Relaxed crystal structures

Na2CuZrO4 (C2/m), relaxed in r2SCAN+U:
{"group": "C2/m", "cell": {"a": 10.791, "b": 3.099, "c": 5.604, "beta": 97.08}, "sites": [["Zr", "2a", 0, 0, 0], ["Cu", "2d", 0, 0.5, 0.5], ["Na", "4i", 0.2545, 0.5, 0.2669], ["O", "4i", 0.0941, 0, 0.3644], ["O", "4i", 0.1153, 0.5, 0.9106]]}

Na4Cu2TiGeO8 (P-1), relaxed in r2SCAN+U:
{"group": "P-1", "cell": {"a": 5.485, "b": 5.835, "c": 5.469, "alpha": 90.01, "beta": 97.88, "gamma": 105.43}, "sites": [["Ti", "1a", 0, 0, 0], ["Ge", "1c", 0, 0.5, 0], ["Cu", "2i", -0.0004, 0.25, 0.4998], ["Na", "2i", 0.5127, 0.3791, 0.2601], ["Na", "2i", 0.5122, 0.8771, 0.2615], ["O", "2i", 0.1882, 0.0474, 0.3513], ["O", "2i", 0.1766, 0.5439, 0.3377], ["O", "2i", 0.2152, 0.3092, 0.9138], ["O", "2i", 0.2163, 0.7988, 0.9143]]}

Na6Cu3Ti2GeO12 (C2/m), relaxed in r2SCAN+U:
{"group": "C2/m", "cell": {"a": 10.575, "b": 8.773, "c": 5.487, "beta": 98.07}, "sites": [["Ge", "2a", 0, 0, 0], ["Ti", "4g", 0, 0.3329, 0], ["Cu", "2d", 0, 0.5, 0.5], ["Cu", "4h", 0, 0.1665, 0.5], ["Na", "4i", 0.2576, 0.5, 0.2631], ["Na", "8j", 0.2554, 0.167, 0.2608], ["O", "4i", 0.0881, 0, 0.3381], ["O", "8j", 0.0933, 0.3337, 0.3507], ["O", "4i", 0.1094, 0.5, 0.9157], ["O", "8j", 0.1078, 0.1623, 0.9147]]}

Na6Cu3Ti2GeO12 (C2/m), relaxed in r2SCANh:
{"group": "C2/m", "cell": {"a": 10.544, "b": 8.732, "c": 5.472, "beta": 97.91}, "sites": [["Ge", "2a", 0, 0, 0], ["Ti", "4g", 0, 0.3329, 0], ["Cu", "2d", 0, 0.5, 0.5], ["Cu", "4h", 0, 0.1665, 0.5], ["Na", "4i", 0.257, 0.5, 0.2625], ["Na", "8j", 0.2549, 0.1671, 0.2603], ["O", "4i", 0.0871, 0, 0.3376], ["O", "8j", 0.0925, 0.3337, 0.3502], ["O", "4i", 0.1094, 0.5, 0.916], ["O", "8j", 0.1077, 0.1625, 0.915]]}

Na6Cu3Ti2GeO12 (P-1), relaxed in r2SCAN+U:
{"group": "P-1", "cell": {"a": 6.869, "b": 8.773, "c": 6.22, "alpha": 118.04, "beta": 78.16, "gamma": 129.68}, "sites": [["Ge", "1a", 0, 0, 0], ["Ti", "2i", 0.0007, 0.3334, -0.0003], ["Cu", "1b", 0, 0, 0.5], ["Cu", "2i", -0.004, 0.3296, 0.4948], ["Na", "2i", 0.5106, 0.5094, 0.261], ["Na", "2i", 0.5148, 0.845, 0.2624], ["Na", "2i", 0.5108, 0.175, 0.2609], ["O", "2i", 0.1767, 0.2011, 0.3377], ["O", "2i", 0.1868, 0.5437, 0.3507], ["O", "2i", 0.1854, 0.8759, 0.3505], ["O", "2i", 0.2186, 0.5808, 0.9147], ["O", "2i", 0.2159, 0.2422, 0.9147], ["O", "2i", 0.2155, 0.9172, 0.9156]]}

Na6Cu3Ti2GeO12 (Pc), relaxed in r2SCAN+U:
{"group": "Pn", "cell": {"a": 6.764, "b": 5.898, "c": 16.366, "beta": 93.08}, "sites": [["Ge", "2a", 0.1282, 0.8075, 0.0023], ["Ti", "2a", 0.1303, 0.8069, 0.3352], ["Ti", "2a", 0.1275, 0.8102, 0.6667], ["Cu", "2a", 0.8621, 0.6725, 0.163], ["Cu", "2a", 0.8568, 0.6759, 0.5014], ["Cu", "2a", 0.8675, 0.6751, 0.8358], ["Na", "2a", 0.126, 0.1473, 0.167], ["Na", "2a", 0.1226, 0.1491, 0.496], ["Na", "2a", 0.1315, 0.1475, 0.8314], ["Na", "2a", 0.8834, 0.338, 0.3336], ["Na", "2a", 0.885, 0.3364, 0.6674], ["Na", "2a", 0.8906, 0.3332, 1.0001], ["O", "2a", 0.0992, 0.7942, 0.1079], ["O", "2a", 0.0946, 0.7831, 0.4429], ["O", "2a", 0.0969, 0.7935, 0.7748], ["O", "2a", 0.9082, 0.6949, 0.2823], ["O", "2a", 0.9, 0.6945, 0.6181], ["O", "2a", 0.9088, 0.6967, 0.9548], ["O", "2a", 0.1618, 0.1081, 0.3103], ["O", "2a", 0.1591, 0.1078, 0.6385], ["O", "2a", 0.1609, 0.093, 0.9727], ["O", "2a", 0.8488, 0.3518, 0.1413], ["O", "2a", 0.8374, 0.3527, 0.475], ["O", "2a", 0.8532, 0.3545, 0.8107]]}

Na6Cu3Ti2GeO12 (P-1), relaxed in r2SCAN+U:
{"group": "P-1", "cell": {"a": 15.352, "b": 6.248, "c": 5.569, "alpha": 87.72, "beta": 106.58, "gamma": 86.14}, "sites": [["Ti", "2i", 0.082, 0.1426, -0.0033], ["Ti", "2i", 0.4162, 0.1423, -0.012], ["Ge", "2i", 0.7492, 0.1276, -0.0065], ["Cu", "2i", 0.086, 0.6348, 0.0112], ["Cu", "2i", 0.4163, 0.6301, 0.006], ["Cu", "2i", 0.75, 0.6217, 0.0017], ["Na", "2i", 0.2494, 0.1253, 0.4969], ["Na", "2i", 0.584, 0.1281, 0.5016], ["Na", "2i", 0.9148, 0.127, 0.4934], ["Na", "2i", 0.2515, 0.6288, 0.507], ["Na", "2i", 0.5853, 0.6188, 0.5087], ["Na", "2i", 0.9155, 0.6209, 0.5006], ["O", "2i", 0.9966, 0.1168, 0.1924], ["O", "2i", 0.3248, 0.1145, 0.1826], ["O", "2i", 0.6638, 0.1207, 0.1852], ["O", "2i", 0.9997, 0.6562, 0.2288], ["O", "2i", 0.3319, 0.6587, 0.2166], ["O", "2i", 0.6671, 0.6531, 0.2277], ["O", "2i", 0.1724, 0.9027, 0.2118], ["O", "2i", 0.5073, 0.9095, 0.2207], ["O", "2i", 0.8339, 0.9112, 0.2101], ["O", "2i", 0.153, 0.3626, 0.1845], ["O", "2i", 0.4869, 0.3615, 0.1831], ["O", "2i", 0.8189, 0.3537, 0.1741]]}
